Relaxed crystal structures

Bi2ZnTiO6 (Cm), relaxed in r2SCAN+D4:
{"group": "Cm", "cell": {"a": 5.399, "b": 5.348, "c": 9.459, "beta": 91.03}, "sites": [["Bi", "2a", 0, 0, 0], ["Bi", "2a", 0.0716, 0, 0.534], ["Zn", "2a", 0.4965, 0, 0.7983], ["Ti", "2a", 0.4994, 0, 0.3117], ["O", "2a", 0.4574, 0, 0.5924], ["O", "2a", 0.4994, 0, 0.1322], ["O", "4b", 0.2304, 0.2408, 0.3689], ["O", "4b", 0.2449, 0.2496, 0.8756]]}

Bi2ZnTiO6 (P2), relaxed in r2SCAN+D4:
{"group": "P2", "cell": {"a": 6.123, "b": 4.993, "c": 7.56, "beta": 125.17}, "sites": [["Bi", "2e", 0.1406, 0, 0.2662], ["Zn", "1c", 0.5, 0.9214, 0], ["Ti", "1b", 0, 0.5527, 0.5], ["O", "2e", 0.1765, 0.3626, 0.4146], ["O", "2e", 0.7698, 0.0884, 0.9756], ["O", "2e", 0.786, 0.7859, 0.2836]]}

Bi2ZnTiO6 (P3), relaxed in r2SCAN+D4:
{"group": "P3", "cell": {"a": 5.651, "c": 5.198}, "sites": [["Ti", "1a", 0, 0, 0], ["Zn", "1a", 0, 0, 0.5064], ["Bi", "1b", "1/3", "2/3", 0.4788], ["Bi", "1c", "2/3", "1/3", 1.0287], ["O", "3d", 0.2299, 0.3114, 0.2541], ["O", "3d", 0.7796, 0.6915, 0.7917]]}

Bi2ZnTiO6 (P1), relaxed in r2SCAN+D4:
{"group": "P1", "cell": {"a": 6.096, "b": 5.406, "c": 5.135, "alpha": 88.71, "beta": 87.79, "gamma": 116.71}, "sites": [["Ti", "1a", 0, 0, 0], ["Zn", "1a", -0.2392, -0.1088, 0.5144], ["Bi", "1a", 0.1671, 0.5979, 0.5148], ["Bi", "1a", 0.6309, 0.297, 0.0714], ["O", "1a", 0.0056, 0.2554, 0.2671], ["O", "1a", 0.5005, 0.8216, 0.2849], ["O", "1a", -0.0247, 0.757, 0.2861], ["O", "1a", 0.8126, 0.677, 0.8084], ["O", "1a", 0.2957, 0.1325, 0.8394], ["O", "1a", 0.8171, 0.1564, 0.8039]]}

Bi2ZnTiO6 (P312), relaxed in r2SCAN+D4:
{"group": "P312", "cell": {"a": 5.575, "c": 5.118}, "sites": [["Ti", "1a", 0, 0, 0], ["Zn", "1b", 0, 0, 0.5], ["Bi", "1d", "1/3", "2/3", 0.5], ["Bi", "1e", "2/3", "1/3", 0], ["O", "6l", 0.28, 0.287, 0.234]]}

Bi2ZnTiO6 (C2/m), relaxed in r2SCAN+D4:
{"group": "C2/m", "cell": {"a": 6.077, "b": 9.68, "c": 7.697, "beta": 135.63}, "sites": [["Ti", "2a", 0, 0, 0], ["Bi", "4g", 0, 0.3291, 0], ["Zn", "2d", 0, 0.5, 0.5], ["O", "4i", 0.4553, 0, 0.2345], ["O", "8j", 1.0284, 0.1498, 0.1928]]}

Bi2ZnTiO6 (R3), relaxed in r2SCAN+D4:
{"group": "R3", "cell": {"a": 5.6, "c": 13.927}, "sites": [["Bi", "3a", 0, 0, 0], ["Bi", "3a", 0, 0, 0.4967], ["Ti", "3a", 0, 0, 0.2197], ["Zn", "3a", 0, 0, 0.7258], ["O", "9b", 0.4373, 0.0034, 0.9472], ["O", "9b", 0.9679, 0.5646, 0.45]]}

Bi2ZnTiO6 (P1), relaxed in r2SCAN+D4:
{"group": "P1", "cell": {"a": 6.063, "b": 6.096, "c": 5.135, "alpha": 92.21, "beta": 93.37, "gamma": 52.8}, "sites": [["Ti", "1a", 0.026, 0.328, 0.29], ["Bi", "1a", 0.7291, 0.9941, 0.3616], ["Zn", "1a", 1.1347, 0.4586, 0.8044], ["Bi", "1a", 0.4279, -0.241, 0.8049], ["O", "1a", 0.2688, 0.1099, 0.5762], ["O", "1a", 0.7704, 0.5779, 0.5571], ["O", "1a", 0.8695, 0.6674, 0.0939], ["O", "1a", 0.349, 0.1924, 0.0985], ["O", "1a", 0.8937, 0.1646, 0.1294], ["O", "1a", 0.2041, 0.6494, 0.5749]]}

Bi2ZnTiO6 (Cm), relaxed in r2SCAN+D4:
{"group": "Cm", "cell": {"a": 8.869, "b": 5.768, "c": 7.208, "beta": 118.57}, "sites": [["Ti", "2a", 0, 0, 0], ["Zn", "2a", 0.4199, 0, 0.2348], ["Bi", "2a", 0.5553, 0, 0.828], ["Bi", "2a", 0.148, 0, 0.4986], ["O", "2a", 0.1936, 0, 0.9975], ["O", "2a", 0.3949, 0, 0.4957], ["O", "4b", 0.0446, 0.2263, 0.2331], ["O", "4b", 0.8795, 0.243, 0.8059]]}

Bi2ZnTiO6 (P1), relaxed in r2SCAN+D4:
{"group": "P1", "cell": {"a": 5.994, "b": 5.324, "c": 6.194, "alpha": 105.64, "beta": 124.49, "gamma": 66.69}, "sites": [["Bi", "1a", 0.1406, 0.02, 0.2662], ["Bi", "1a", 0.7467, 1.4347, 0.7705], ["Zn", "1a", 0.4682, 1.1265, -0.0147], ["Ti", "1a", 0.0506, 0.6995, 0.5983], ["O", "1a", 0.1846, 0.3267, 0.5884], ["O", "1a", 0.8798, 0.7953, 0.7875], ["O", "1a", 0.7326, 0.3058, 1.0634], ["O", "1a", 0.1845, 0.2963, 0.0837], ["O", "1a", 0.8345, 0.8832, 0.3034], ["O", "1a", 0.3806, 0.7909, 0.7658]]}

Bi2ZnTiO6 (R3), relaxed in r2SCAN:
{"group": "R3", "cell": {"a": 5.616, "c": 14.033}, "sites": [["Bi", "3a", 0, 0, 0], ["Bi", "3a", 0, 0, 0.4966], ["Ti", "3a", 0, 0, 0.2182], ["Zn", "3a", 0, 0, 0.7249], ["O", "9b", 0.4384, 0.0031, 0.945], ["O", "9b", 0.9679, 0.5641, 0.4483]]}
